Relaxed surfaces of VO24Mo5Ca6 (P-1)

Miller indices refer to the conventional cell with roughly a = 7.4 Å, b = 11.6 Å, c = 11.4 Å, alpha = 90.3°, beta = 89.9°, gamma = 71.6°. A slab's termination, or an adsorbate's site, needn't be the most stable one. Unless it was free, the lattice is the bulk crystal's, which may come from another functional.

A (001) slab (12 Ca, 10 Mo, 48 O and 2 V atoms, net moment 2 μB), relaxed in r2SCAN+U:
72
Lattice="7.4108 0 0 -3.514 10.9817 0 0 0 25.5512" pbc="T T F"
O -0.392 2.521 6.336
O 2.495 2.993 6.307
O 3.342 6.159 6.35
O -1.192 6.553 6.346
O -0.324 9.793 6.265
O 2.56 10.229 6.282
Mo 1.108 10.026 7.239
Mo 1.069 2.726 7.282
Mo 4.78 6.363 7.322
Ca -2.607 10.045 7.328
Ca 4.793 2.699 7.38
Ca 1.059 6.366 7.379
O 4.346 0.578 8.135
O 1.367 1.182 8.143
O 5.064 4.832 8.248
O 4.51 7.905 8.22
O 1.403 8.52 8.194
O 0.744 4.217 8.258
O 3.194 3.079 9.137
O -1.05 9.684 9.088
O 2.61 6.027 9.159
O -0.479 6.741 9.179
O 3.345 10.441 9.176
O 6.295 2.207 9.289
Ca 2.888 0.884 10.004
Ca -0.807 4.511 10.118
Mo 2.897 4.547 10.104
Mo -0.857 8.227 10.089
Ca 2.862 8.266 10.077
V 6.649 0.805 10.161
O -2.345 7.927 11.007
O 0.732 1.153 11.075
O 1.446 4.225 11.078
O 4.343 4.875 11.076
O 0.543 8.61 11.113
O 5.234 0.498 11.162
O 3.346 2.373 11.937
O -1.345 10.485 11.888
O 6.234 3.056 12.044
O -0.454 6.108 11.974
O 2.443 6.757 11.972
O 3.157 9.83 11.975
Mo 0.992 6.436 12.947
Ca 4.696 6.471 12.932
V -2.76 10.177 12.889
Ca 1.027 2.717 12.973
Mo 4.746 2.755 12.962
Ca 1.001 10.098 13.046
O -2.407 8.776 13.762
O 0.544 0.542 13.874
O 4.368 4.241 13.871
O 1.278 4.956 13.892
O 0.695 7.904 13.914
O 4.939 1.299 13.962
O -0.621 3.077 14.83
O -1.175 6.151 14.802
O 3.144 6.766 14.793
O 2.486 2.463 14.857
O 2.522 9.801 14.907
O -0.457 10.405 14.915
Ca 6.497 0.937 15.723
Mo -0.89 4.62 15.728
Ca 2.83 4.617 15.671
Ca -0.905 8.284 15.67
Mo 2.781 0.956 15.811
Mo 2.819 8.257 15.768
O 5.082 4.43 16.705
O 0.547 4.823 16.7
O 1.393 7.991 16.743
O 4.281 8.462 16.714
O 1.329 0.754 16.768
O 4.213 1.19 16.785

A (001) slab with H added as an adsorbate (12 Ca, 1 H, 10 Mo, 48 O and 2 V atoms, net moment 1 μB), relaxed in r2SCAN+U with the first 24 atoms held:
73
Lattice="7.4108 0 0 -3.514 10.9817 0 0 0 25.5512" pbc="T T F"
O -0.392 2.521 6.336
O 2.495 2.993 6.307
O 3.342 6.159 6.35
O -1.192 6.553 6.346
O -0.324 9.793 6.265
O 2.56 10.229 6.282
Mo 1.108 10.026 7.239
Mo 1.069 2.726 7.282
Mo 4.78 6.363 7.322
Ca -2.607 10.045 7.328
Ca 4.793 2.699 7.38
Ca 1.059 6.366 7.379
O 4.346 0.578 8.135
O 1.367 1.182 8.143
O 5.064 4.832 8.248
O 4.51 7.905 8.22
O 1.403 8.52 8.194
O 0.744 4.217 8.258
O 3.194 3.079 9.137
O -1.05 9.684 9.088
O 2.61 6.027 9.159
O -0.479 6.741 9.179
O 3.345 10.441 9.176
O 6.295 2.207 9.289
Ca 2.862 0.885 10.021
Ca -0.8 4.488 10.1
Mo 2.909 4.547 10.102
Mo -0.8 8.233 10.089
Ca 2.93 8.27 10.062
V 6.462 0.772 10.161
O 5.027 0.51 11.03
O -2.258 7.907 11.038
O 0.599 1.243 11.06
O 1.455 4.233 11.083
O 4.363 4.863 11.072
O 0.633 8.552 11.1
O -1.265 10.487 11.902
O 3.283 2.423 12.004
O -0.385 6.056 12.005
O 2.536 6.73 11.976
O 3.338 9.818 11.987
O 6.204 3.025 12.064
V -2.663 10.203 12.819
Mo 1.088 6.387 12.934
Ca 4.819 6.422 12.929
Ca 1.117 10.043 12.936
Ca 1.041 2.715 12.987
Mo 4.73 2.698 12.978
O -2.259 8.738 13.847
O 0.642 0.544 13.856
O 4.965 1.201 13.943
O 4.469 4.179 13.942
O 1.401 4.929 13.911
O 0.83 7.835 13.941
H -1.539 9.215 14.354
O -1.077 6.112 14.843
O 3.385 6.698 14.814
O 2.577 2.362 14.868
O -0.515 3.035 14.898
O 2.751 9.688 15.027
O -0.415 10.167 14.959
Ca 6.551 0.881 15.674
Ca 2.901 4.557 15.682
Mo 2.818 0.814 15.767
Mo -0.859 4.579 15.763
Mo 3.28 8.176 15.827
Ca -0.272 7.99 15.997
O 1.374 0.668 16.733
O 5.107 4.385 16.736
O 0.556 4.888 16.75
O -2.597 8.342 16.676
O 4.233 1.02 16.762
O 1.933 7.834 16.909

A (001) slab with H added as an adsorbate (12 Ca, 1 H, 10 Mo, 48 O and 2 V atoms, net moment 1 μB), relaxed in r2SCAN+U with the first 24 atoms held:
73
Lattice="7.4108 0 0 -3.514 10.9817 0 0 0 25.5512" pbc="T T F"
O -0.392 2.521 6.336
O 2.495 2.993 6.307
O 3.342 6.159 6.35
O -1.192 6.553 6.346
O -0.324 9.793 6.265
O 2.56 10.229 6.282
Mo 1.108 10.026 7.239
Mo 1.069 2.726 7.282
Mo 4.78 6.363 7.322
Ca -2.607 10.045 7.328
Ca 4.793 2.699 7.38
Ca 1.059 6.366 7.379
O 4.346 0.578 8.135
O 1.367 1.182 8.143
O 5.064 4.832 8.248
O 4.51 7.905 8.22
O 1.403 8.52 8.194
O 0.744 4.217 8.258
O 3.194 3.079 9.137
O -1.05 9.684 9.088
O 2.61 6.027 9.159
O -0.479 6.741 9.179
O 3.345 10.441 9.176
O 6.295 2.207 9.289
Ca 2.85 0.872 10.039
Ca -0.808 4.502 10.087
Mo 2.892 4.545 10.1
Mo -0.769 8.239 10.091
Ca 2.955 8.288 10.063
V 6.468 0.769 10.165
O 5.015 0.549 11.026
O 0.593 1.257 11.055
O 1.43 4.245 11.071
O 4.344 4.855 11.084
O -2.229 7.929 11.054
O 0.692 8.554 11.061
O 3.422 9.912 11.932
O 3.238 2.436 11.979
O 6.194 3.108 12.038
O -0.384 6.128 11.991
O 2.551 6.741 11.973
O -1.139 10.388 11.981
Mo 4.693 2.8 12.921
Mo 1.081 6.472 12.92
Ca 4.784 6.464 12.915
V -2.564 10.085 12.86
Ca 1.09 10.185 12.885
Ca 0.972 2.722 12.963
O 0.657 0.474 13.871
O 4.403 4.256 13.909
O 1.351 5.023 13.917
O 0.882 7.981 13.875
O -2.513 8.697 13.949
O 4.964 1.373 13.95
H 3.478 10.58 14.513
O 2.411 2.495 14.83
O -1.076 6.184 14.8
O -0.51 3.119 14.888
O 3.325 6.727 14.866
O 2.714 10.08 14.964
O -0.442 10.458 14.958
Ca -0.686 8.31 15.573
Ca 2.901 4.601 15.683
Mo -0.766 4.676 15.744
Mo 3.211 8.317 15.66
Mo 2.544 0.982 15.785
Ca 6.141 1.244 15.972
O 1.772 8.202 16.615
O 1.044 0.797 16.685
O 5.22 4.409 16.73
O 0.666 4.922 16.722
O 4.582 8.433 16.716
O 3.906 1.316 16.852

A (001) slab with H added as an adsorbate (12 Ca, 1 H, 10 Mo, 48 O and 2 V atoms, net moment 1 μB), relaxed in r2SCAN+U with the first 24 atoms held:
73
Lattice="7.4108 0 0 -3.514 10.9817 0 0 0 25.5512" pbc="T T F"
O -0.392 2.521 6.336
O 2.495 2.993 6.307
O 3.342 6.159 6.35
O -1.192 6.553 6.346
O -0.324 9.793 6.265
O 2.56 10.229 6.282
Mo 1.108 10.026 7.239
Mo 1.069 2.726 7.282
Mo 4.78 6.363 7.322
Ca -2.607 10.045 7.328
Ca 4.793 2.699 7.38
Ca 1.059 6.366 7.379
O 4.346 0.578 8.135
O 1.367 1.182 8.143
O 5.064 4.832 8.248
O 4.51 7.905 8.22
O 1.403 8.52 8.194
O 0.744 4.217 8.258
O 3.194 3.079 9.137
O -1.05 9.684 9.088
O 2.61 6.027 9.159
O -0.479 6.741 9.179
O 3.345 10.441 9.176
O 6.295 2.207 9.289
Ca 2.955 8.288 10.04
Ca 2.852 0.863 10.056
Ca -0.815 4.5 10.077
Mo 2.891 4.546 10.098
Mo -0.776 8.236 10.088
V 6.475 0.777 10.167
O 5.024 0.516 11.013
O -2.247 7.948 11.03
O 0.57 1.208 11.126
O 1.423 4.271 11.074
O 4.336 4.873 11.081
O 0.685 8.546 11.067
O 3.231 2.466 11.95
O 6.19 3.111 12.016
O -0.428 6.11 11.973
O 2.536 6.789 11.967
O 3.549 10.068 12.047
O -1.062 10.435 12.085
Ca 0.995 2.772 12.94
Mo 4.693 2.794 12.898
Mo 1.051 6.456 12.884
Ca 4.765 6.492 12.922
Ca 1.168 10.101 12.89
V -2.441 10.154 13.011
O 4.941 1.31 13.854
O 4.392 4.238 13.903
O 1.305 5.003 13.883
O 0.745 7.89 13.889
O -2.258 8.699 13.873
O 0.982 0.583 14.139
O -0.572 3.062 14.813
O 3.247 6.77 14.799
O 2.633 9.804 14.836
O 2.461 2.564 14.875
O -1.212 6.089 14.923
O -0.319 10.4 15.093
Ca 6.46 0.92 15.571
Mo 2.506 0.954 15.645
Ca 2.798 4.699 15.643
Ca -0.769 8.219 15.677
Mo 2.972 8.283 15.735
Mo -0.938 4.536 15.773
O 4.148 1.361 16.668
O 5.019 4.187 16.73
O 1.551 8.007 16.718
O 4.411 8.498 16.712
O 1.221 0.81 16.792
O 0.486 4.754 16.759
H 4.273 2.286 16.946

A (001) slab with H added as an adsorbate (12 Ca, 1 H, 10 Mo, 48 O and 2 V atoms, net moment 1 μB), relaxed in r2SCAN+U with the first 24 atoms held:
73
Lattice="7.4108 0 0 -3.514 10.9817 0 0 0 25.5512" pbc="T T F"
O -0.392 2.521 6.336
O 2.495 2.993 6.307
O 3.342 6.159 6.35
O -1.192 6.553 6.346
O -0.324 9.793 6.265
O 2.56 10.229 6.282
Mo 1.108 10.026 7.239
Mo 1.069 2.726 7.282
Mo 4.78 6.363 7.322
Ca -2.607 10.045 7.328
Ca 4.793 2.699 7.38
Ca 1.059 6.366 7.379
O 4.346 0.578 8.135
O 1.367 1.182 8.143
O 5.064 4.832 8.248
O 4.51 7.905 8.22
O 1.403 8.52 8.194
O 0.744 4.217 8.258
O 3.194 3.079 9.137
O -1.05 9.684 9.088
O 2.61 6.027 9.159
O -0.479 6.741 9.179
O 3.345 10.441 9.176
O 6.295 2.207 9.289
Ca 2.843 0.867 10.047
Ca -0.797 4.498 10.083
Mo 2.904 4.547 10.098
Mo -0.789 8.235 10.089
Ca 2.945 8.294 10.068
V 6.468 0.773 10.165
O 5.013 0.541 11.014
O -2.25 7.92 11.046
O 0.601 1.258 11.056
O 1.447 4.246 11.076
O 4.361 4.849 11.078
O 0.663 8.569 11.062
O 2.549 6.74 11.941
O 3.264 2.433 11.975
O 6.233 3.096 12.034
O -0.392 6.093 11.955
O 3.391 9.919 12.016
O -1.241 10.387 12.063
Mo 4.73 2.788 12.909
Mo 1.077 6.442 12.881
Ca 4.79 6.453 12.882
Ca 1.098 10.16 12.892
Ca 1.033 2.741 12.974
V -2.646 10.157 12.99
O 0.831 7.939 13.818
O 0.626 0.589 13.913
O 5.026 1.355 13.919
O 4.473 4.253 13.895
O 1.382 5.009 13.896
O -2.586 8.696 14.066
O 2.551 2.495 14.839
O -1.052 6.189 14.754
O 3.334 6.704 14.818
O -0.367 10.434 14.859
O -0.423 3.167 14.971
O 2.59 9.843 15.034
Ca -0.669 8.326 15.542
Ca 2.983 4.585 15.641
Mo 3.304 8.317 15.579
Ca 6.55 1.029 15.701
Mo 2.823 0.973 15.764
Mo -0.709 4.744 15.768
O 1.67 7.917 16.619
O 1.384 0.763 16.741
O 4.248 1.232 16.747
O 0.74 5.124 16.72
O 4.587 8.465 16.729
O 5.27 4.57 16.754
H 1.541 7 16.919

A (001) slab (12 Ca, 10 Mo, 48 O and 2 V atoms), relaxed in r2SCAN+U with the first 24 atoms held:
72
Lattice="7.4108 0 0 -3.514 10.9817 0 0 0 25.5512" pbc="T T F"
O -0.392 2.521 6.336
O 2.495 2.993 6.307
O 3.342 6.159 6.35
O -1.192 6.553 6.346
O -0.324 9.793 6.265
O 2.56 10.229 6.282
Mo 1.108 10.026 7.239
Mo 1.069 2.726 7.282
Mo 4.78 6.363 7.322
Ca -2.607 10.045 7.328
Ca 4.793 2.699 7.38
Ca 1.059 6.366 7.379
O 4.346 0.578 8.135
O 1.367 1.182 8.143
O 5.064 4.832 8.248
O 4.51 7.905 8.22
O 1.403 8.52 8.194
O 0.744 4.217 8.258
O 3.194 3.079 9.137
O -1.05 9.684 9.088
O 2.61 6.027 9.159
O -0.479 6.741 9.179
O 3.345 10.441 9.176
O 6.295 2.207 9.289
Ca 2.849 0.869 10.05
Ca 2.955 8.283 10.047
Ca -0.815 4.504 10.082
Mo 2.887 4.545 10.1
Mo -0.775 8.237 10.089
V 6.472 0.776 10.165
O 5.023 0.524 11.015
O -2.244 7.941 11.034
O 0.569 1.225 11.118
O 1.418 4.262 11.07
O 4.334 4.861 11.085
O 0.687 8.552 11.061
O 3.208 2.462 11.958
O 6.189 3.114 12.022
O -0.413 6.111 11.971
O 2.537 6.774 11.965
O 3.528 10.025 12.035
O -1.087 10.427 12.034
Mo 4.68 2.796 12.889
Mo 1.06 6.449 12.897
Ca 4.772 6.476 12.919
Ca 1.165 10.096 12.882
Ca 0.975 2.785 12.965
V -2.457 10.137 12.974
O 4.9 1.313 13.849
O 4.362 4.223 13.904
O 1.326 4.998 13.894
O 0.774 7.896 13.89
O -2.23 8.709 13.876
O 0.967 0.57 14.096
O -0.594 3.041 14.843
O -1.166 6.092 14.841
O 3.269 6.788 14.79
O 2.64 9.828 14.85
O -0.445 10.324 14.926
O 2.372 2.605 14.994
Mo 2.308 0.964 15.654
Ca 6.24 0.952 15.674
Ca 2.843 4.715 15.702
Ca -0.725 8.163 15.706
Mo 3.001 8.299 15.731
Mo -0.885 4.568 15.755
O 3.866 0.827 16.533
O 5.088 4.327 16.733
O 0.546 4.818 16.728
O 1.586 8.014 16.722
O 4.45 8.497 16.698
O 0.997 0.848 16.787
